Relaxed structures: Pmc21 AlInN2(010) [wurtzite (10-10)] on C2/c BiVO4(010)

3 cells of AlInN2(010) on 2 of BiVO4(010), with [001] along [101]; the film is strained by +3.6% and −4.7% in the plane and +0.4% along its normal. The learned potential PET-MAD placed the film on the substrate, for up to three pairs of terminations. DFT then relaxed up to 6 Å on each side of the interface, with the rest of the substrate held and the rest of the film rigid, and the same atoms of each slab alone.

The interface (24 Al, 16 Bi, 24 In, 48 N, 64 O and 16 V atoms), relaxed in r2SCAN+rVV10:
192
Lattice="0.0016 5.1177 0 -10.2208 0 0 0 0 60.48" pbc="T T F"
O -7.815 1.825 7.862
O -2.704 1.825 7.862
O -10.098 3.327 7.891
O -4.987 3.327 7.891
V -8.946 2.559 8.817
V -3.836 2.559 8.817
Bi -6.378 5.098 8.848
Bi -1.267 5.098 8.848
O -9.769 1.229 9.703
O -4.659 1.229 9.703
O -8.11 3.873 9.714
O -3 3.873 9.714
O -7.146 1.259 10.659
O -2.036 1.259 10.659
O -5.629 3.86 10.66
O -0.518 3.86 10.66
Bi -8.941 0.001 11.563
Bi -3.83 0.001 11.563
V -6.391 2.558 11.559
V -1.28 2.558 11.559
O -5.153 1.871 12.499
O -0.042 1.871 12.499
O -7.624 3.245 12.504
O -2.513 3.245 12.504
O -7.665 0.724 13.591
O -2.555 0.724 13.591
O -5.109 4.394 13.591
O 0.001 4.394 13.591
V -6.388 0 14.507
V -1.278 0 14.507
Bi -8.942 2.559 14.512
Bi -3.832 2.559 14.512
O -5.675 1.271 15.429
O -0.565 1.271 15.429
O -7.099 3.847 15.429
O -1.989 3.847 15.429
O -8.23 1.271 16.497
O -3.12 1.271 16.497
O -9.655 3.847 16.497
O -4.544 3.847 16.497
V -8.943 0 17.418
V -3.833 0 17.418
Bi -6.387 2.559 17.413
Bi -1.277 2.559 17.413
O -5.11 0.724 18.334
O 0.001 0.724 18.334
O -7.665 4.394 18.334
O -2.554 4.394 18.334
O -7.665 1.835 19.373
O -2.555 1.835 19.373
O -5.109 3.282 19.373
O 0.001 3.282 19.373
Bi -6.388 0 20.294
Bi -1.278 0 20.294
V -8.942 2.559 20.289
V -3.832 2.559 20.289
O -9.655 1.288 21.211
O -4.545 1.288 21.211
O -8.229 3.83 21.211
O -3.119 3.83 21.211
O -7.1 1.288 22.279
O -1.99 1.288 22.279
O -5.674 3.829 22.279
O -0.564 3.829 22.279
Bi -8.943 0 23.195
Bi -3.833 0 23.195
V -6.387 2.559 23.201
V -1.277 2.559 23.201
O -5.11 1.835 24.117
O 0 1.835 24.117
O -7.664 3.282 24.117
O -2.554 3.282 24.117
O -2.504 0.745 25.127
O -0.053 4.367 25.094
O -7.713 0.726 25.234
O -5.179 4.439 25.24
Bi -8.99 2.503 26.067
Bi -3.76 2.524 26.094
V -1.268 5.083 26.067
V -6.42 0.022 26.164
O -0.377 1.082 27.03
O -1.969 3.793 26.962
O -5.674 1.267 27.09
O -7.135 3.899 27.156
O -3.036 1.13 27.761
O -8.156 1.425 27.97
O -4.467 3.637 28.132
O -9.668 3.693 28.324
V -8.844 0.061 28.807
V -3.608 5.03 28.77
Bi -6.345 2.556 28.997
Bi -1.12 2.612 29.332
O -7.469 4.736 29.713
O -4.738 0.631 29.815
O -2.259 4.59 29.787
O -9.936 0.729 29.921
N -0.718 2.821 31.578
N -7.467 2.702 31.712
In -0.734 4.965 31.721
N -4.151 2.817 31.787
In -4.135 4.91 31.79
In -7.503 4.829 31.867
Al -9.174 2.332 32.485
Al -5.802 2.349 32.592
Al -2.489 2.397 32.551
N -2.409 0.553 32.747
N -9.244 0.497 32.751
N -5.823 0.506 32.81
N -9.24 3.058 34.247
N -2.389 3.084 34.302
N -5.832 3.06 34.357
Al -9.241 4.908 34.477
Al -5.818 4.909 34.518
Al -2.404 4.933 34.477
N -7.546 0.228 35.313
N -4.103 0.242 35.312
N -0.709 0.239 35.309
In -7.55 2.399 35.384
In -4.104 2.414 35.388
In -0.698 2.407 35.382
In -7.528 4.955 37.436
In -4.121 4.955 37.436
In -0.714 4.955 37.436
N -7.529 2.791 37.537
N -4.122 2.791 37.537
N -0.715 2.791 37.537
Al -9.232 2.356 38.381
Al -5.825 2.356 38.381
Al -2.419 2.356 38.381
N -9.233 0.505 38.514
N -5.826 0.505 38.514
N -2.419 0.505 38.514
N -9.232 3.066 40.106
N -5.825 3.066 40.106
N -2.418 3.066 40.106
Al -9.232 4.916 40.24
Al -5.825 4.916 40.24
Al -2.418 4.916 40.24
N -7.529 0.234 41.083
N -4.122 0.234 41.083
N -0.715 0.234 41.083
In -7.529 2.397 41.184
In -4.122 2.397 41.184
In -0.715 2.397 41.184
In -7.528 4.955 43.224
In -4.121 4.955 43.224
In -0.714 4.955 43.224
N -7.529 2.791 43.325
N -4.122 2.791 43.325
N -0.715 2.791 43.325
Al -9.232 2.356 44.169
Al -5.825 2.356 44.169
Al -2.419 2.356 44.169
N -9.233 0.505 44.301
N -5.826 0.505 44.301
N -2.419 0.505 44.301
N -9.232 3.066 45.894
N -5.825 3.066 45.894
N -2.418 3.066 45.894
Al -9.232 4.916 46.028
Al -5.825 4.916 46.028
Al -2.418 4.916 46.028
N -7.529 0.234 46.871
N -4.122 0.234 46.871
N -0.715 0.234 46.871
In -7.529 2.397 46.971
In -4.122 2.397 46.971
In -0.715 2.397 46.971
In -7.529 4.965 49.009
In -4.122 4.965 49.009
In -0.715 4.965 49.009
N -7.53 2.799 49.101
N -4.123 2.799 49.101
N -0.716 2.799 49.101
Al -9.233 2.346 49.9
Al -5.826 2.346 49.9
Al -2.419 2.346 49.9
N -9.235 0.499 50.078
N -5.828 0.499 50.078
N -2.421 0.499 50.078
N -9.236 3.069 51.652
N -5.829 3.069 51.652
N -2.422 3.069 51.652
Al -9.232 4.924 51.859
Al -5.824 4.924 51.859
Al -2.418 4.924 51.859
N -7.531 0.208 52.631
N -4.124 0.208 52.631
N -0.717 0.208 52.631
In -7.532 2.268 52.562
In -4.125 2.268 52.562
In -0.718 2.268 52.562

The strained slab of Pmc21 AlInN2(010) [wurtzite (10-10)] alone (24 Al, 24 In and 48 N atoms), relaxed in r2SCAN+rVV10:
96
Lattice="0.0016 5.1177 0 -10.2208 0 0 0 0 34.56" pbc="T T F"
N -7.545 2.76 6.855
N -4.138 2.76 6.855
N -0.732 2.76 6.855
In -7.545 4.825 6.908
In -4.138 4.825 6.908
In -0.731 4.825 6.908
Al -9.249 2.36 7.608
Al -5.842 2.36 7.609
Al -2.435 2.36 7.609
N -9.25 0.508 7.825
N -5.843 0.508 7.825
N -2.436 0.508 7.825
N -9.249 3.052 9.397
N -5.842 3.053 9.398
N -2.435 3.053 9.398
Al -9.248 4.899 9.57
Al -5.841 4.899 9.57
Al -2.434 4.899 9.57
N -7.546 0.229 10.378
N -4.139 0.229 10.378
N -0.732 0.229 10.378
In -7.545 2.399 10.461
In -4.138 2.4 10.461
In -0.732 2.399 10.461
In -7.544 4.947 12.512
In -4.137 4.947 12.512
In -0.73 4.947 12.512
N -7.545 2.783 12.613
N -4.138 2.783 12.613
N -0.731 2.783 12.613
Al -9.248 2.349 13.457
Al -5.842 2.349 13.457
Al -2.435 2.349 13.457
N -9.249 0.497 13.589
N -5.842 0.497 13.589
N -2.435 0.497 13.589
N -9.248 3.058 15.182
N -5.841 3.058 15.182
N -2.434 3.058 15.182
Al -9.248 4.909 15.316
Al -5.841 4.909 15.316
Al -2.434 4.909 15.316
N -7.545 0.226 16.159
N -4.138 0.226 16.159
N -0.731 0.226 16.159
In -7.545 2.389 16.259
In -4.138 2.389 16.259
In -0.731 2.389 16.259
In -7.544 4.947 18.299
In -4.137 4.947 18.299
In -0.73 4.947 18.299
N -7.545 2.783 18.401
N -4.138 2.783 18.401
N -0.731 2.783 18.401
Al -9.248 2.349 19.244
Al -5.842 2.349 19.244
Al -2.435 2.349 19.244
N -9.249 0.497 19.377
N -5.842 0.497 19.377
N -2.435 0.497 19.377
N -9.248 3.058 20.969
N -5.841 3.058 20.969
N -2.434 3.058 20.969
Al -9.248 4.909 21.103
Al -5.841 4.909 21.103
Al -2.434 4.909 21.103
N -7.545 0.226 21.947
N -4.138 0.226 21.947
N -0.731 0.226 21.947
In -7.545 2.389 22.047
In -4.138 2.389 22.047
In -0.731 2.389 22.047
In -7.545 4.957 24.084
In -4.138 4.957 24.084
In -0.731 4.957 24.084
N -7.546 2.791 24.177
N -4.139 2.791 24.177
N -0.732 2.791 24.177
Al -9.249 2.338 24.976
Al -5.842 2.338 24.976
Al -2.435 2.338 24.976
N -9.251 0.491 25.154
N -5.844 0.491 25.154
N -2.437 0.491 25.154
N -9.252 3.061 26.728
N -5.845 3.061 26.728
N -2.438 3.061 26.728
Al -9.248 4.916 26.935
Al -5.841 4.916 26.935
Al -2.434 4.916 26.935
In -7.548 2.26 27.638
In -4.141 2.26 27.638
In -0.734 2.26 27.638
N -7.547 0.2 27.706
N -4.14 0.2 27.706
N -0.733 0.2 27.706

The interface (24 Al, 16 Bi, 24 In, 48 N, 64 O and 16 V atoms), relaxed in r2SCAN+rVV10:
192
Lattice="0.0016 5.1177 0 -10.2208 0 0 0 0 60.48" pbc="T T F"
O -8.204 1.145 7.869
O -3.094 1.145 7.869
O -9.704 3.979 7.873
O -4.593 3.979 7.873
V -8.945 0.001 8.811
V -3.835 0.001 8.811
Bi -6.38 2.563 8.844
Bi -1.269 2.563 8.844
O -5.145 0.831 9.716
O -0.035 0.831 9.716
O -7.614 4.291 9.697
O -2.504 4.291 9.697
O -5.131 3.321 10.649
O -0.02 3.321 10.649
O -7.636 1.801 10.656
O -2.525 1.801 10.656
V -8.942 2.558 11.552
V -3.831 2.558 11.552
Bi -6.384 5.117 11.554
Bi -1.274 5.117 11.554
O -9.627 1.327 12.497
O -4.517 1.327 12.497
O -8.261 3.794 12.491
O -3.151 3.794 12.491
O -7.1 1.288 13.599
O -1.99 1.288 13.599
O -5.674 3.829 13.599
O -0.564 3.829 13.599
Bi -8.943 0 14.516
Bi -3.833 0 14.516
V -6.387 2.559 14.521
V -1.277 2.559 14.521
O -5.11 1.835 15.437
O 0 1.835 15.437
O -7.664 3.282 15.437
O -2.554 3.282 15.437
O -7.665 0.724 16.476
O -2.555 0.724 16.476
O -5.109 4.394 16.476
O 0.001 4.394 16.476
V -6.388 0 17.392
V -1.278 0 17.392
Bi -8.942 2.559 17.397
Bi -3.832 2.559 17.397
O -5.675 1.271 18.314
O -0.565 1.271 18.314
O -7.099 3.847 18.314
O -1.989 3.847 18.314
O -8.23 1.271 19.382
O -3.12 1.271 19.382
O -9.655 3.847 19.382
O -4.544 3.847 19.382
V -8.943 0 20.303
V -3.833 0 20.303
Bi -6.387 2.559 20.298
Bi -1.277 2.559 20.298
O -5.11 0.724 21.219
O 0.001 0.724 21.219
O -7.665 4.394 21.219
O -2.554 4.394 21.219
O -7.665 1.835 22.258
O -2.555 1.835 22.258
O -5.109 3.282 22.258
O 0.001 3.282 22.258
Bi -6.388 0 23.179
Bi -1.278 0 23.179
V -8.942 2.559 23.174
V -3.832 2.559 23.174
O -9.655 1.288 24.096
O -4.545 1.288 24.096
O -8.229 3.83 24.096
O -3.119 3.83 24.096
O -7.121 1.366 25.109
O -2.013 1.342 25.168
O -5.684 3.8 25.16
O -0.576 3.684 25.325
Bi -8.849 0.029 26.046
Bi -3.821 0.013 26.049
V -6.374 2.562 26.138
V -1.29 2.462 26.262
O -4.984 1.858 26.958
O -0.001 1.595 27.069
O -7.527 3.45 27.059
O -2.518 3.48 27.139
O -7.403 0.98 27.62
O -2.396 1.082 27.756
O -5.095 4.263 28.073
O -0.038 4.059 28.216
V -6.507 0.035 28.689
V -1.258 0.11 28.694
Bi -3.787 2.653 28.886
Bi -8.97 2.678 29.368
O -2.444 4.508 29.672
O -5.721 1.058 29.777
O -7.731 4.506 29.752
O -0.402 1.009 29.863
N -9.593 2.986 31.564
N -2.884 2.83 31.747
In -9.641 5.114 31.703
In -6.235 5.064 31.735
N -6.205 2.975 31.842
In -2.84 4.955 31.806
Al -1.176 2.475 32.474
Al -4.55 2.484 32.587
Al -7.861 2.552 32.569
N -1.12 0.638 32.727
N -7.961 0.699 32.718
N -4.528 0.629 32.758
N -1.102 3.196 34.233
N -7.968 3.223 34.315
N -4.515 3.189 34.355
Al -4.531 5.039 34.481
Al -1.112 5.045 34.457
Al -7.948 5.072 34.457
N -9.648 0.377 35.292
N -6.248 0.378 35.286
N -2.809 0.361 35.291
In -9.657 2.541 35.377
In -2.796 2.533 35.368
In -6.244 2.55 35.376
In -9.636 5.088 37.421
In -6.23 5.088 37.421
In -2.823 5.088 37.421
N -9.637 2.924 37.522
N -6.23 2.924 37.522
N -2.824 2.924 37.522
Al -7.934 2.489 38.366
Al -4.527 2.489 38.366
Al -1.121 2.489 38.366
N -7.935 0.638 38.499
N -4.528 0.638 38.499
N -1.121 0.638 38.499
N -7.934 3.199 40.091
N -4.527 3.199 40.091
N -1.12 3.199 40.091
Al -7.934 5.049 40.225
Al -4.527 5.049 40.225
Al -1.12 5.049 40.225
N -9.638 0.366 41.069
N -6.231 0.366 41.069
N -2.824 0.366 41.069
In -9.637 2.53 41.169
In -6.231 2.53 41.169
In -2.824 2.53 41.169
In -9.636 5.088 43.209
In -6.23 5.088 43.209
In -2.823 5.088 43.209
N -9.637 2.924 43.31
N -6.23 2.924 43.31
N -2.824 2.924 43.31
Al -7.934 2.489 44.154
Al -4.527 2.489 44.154
Al -1.121 2.489 44.154
N -7.935 0.638 44.287
N -4.528 0.638 44.287
N -1.121 0.638 44.287
N -7.934 3.199 45.879
N -4.527 3.199 45.879
N -1.12 3.199 45.879
Al -7.934 5.049 46.013
Al -4.527 5.049 46.013
Al -1.12 5.049 46.013
N -9.638 0.366 46.856
N -6.231 0.366 46.856
N -2.824 0.366 46.856
In -9.637 2.53 46.956
In -6.231 2.53 46.956
In -2.824 2.53 46.956
In -9.638 5.098 48.994
In -6.231 5.098 48.994
In -2.824 5.098 48.994
N -9.639 2.932 49.086
N -6.232 2.932 49.086
N -2.825 2.932 49.086
Al -7.935 2.479 49.885
Al -4.528 2.479 49.885
Al -1.121 2.479 49.885
N -7.937 0.632 50.063
N -4.53 0.632 50.063
N -1.123 0.632 50.063
N -7.937 3.202 51.637
N -4.53 3.202 51.637
N -1.124 3.202 51.637
Al -7.933 5.057 51.844
Al -4.526 5.057 51.844
Al -1.119 5.057 51.844
In -9.64 2.401 52.547
In -6.233 2.401 52.547
In -2.826 2.401 52.547
N -9.639 0.341 52.616
N -6.232 0.341 52.616
N -2.826 0.341 52.616
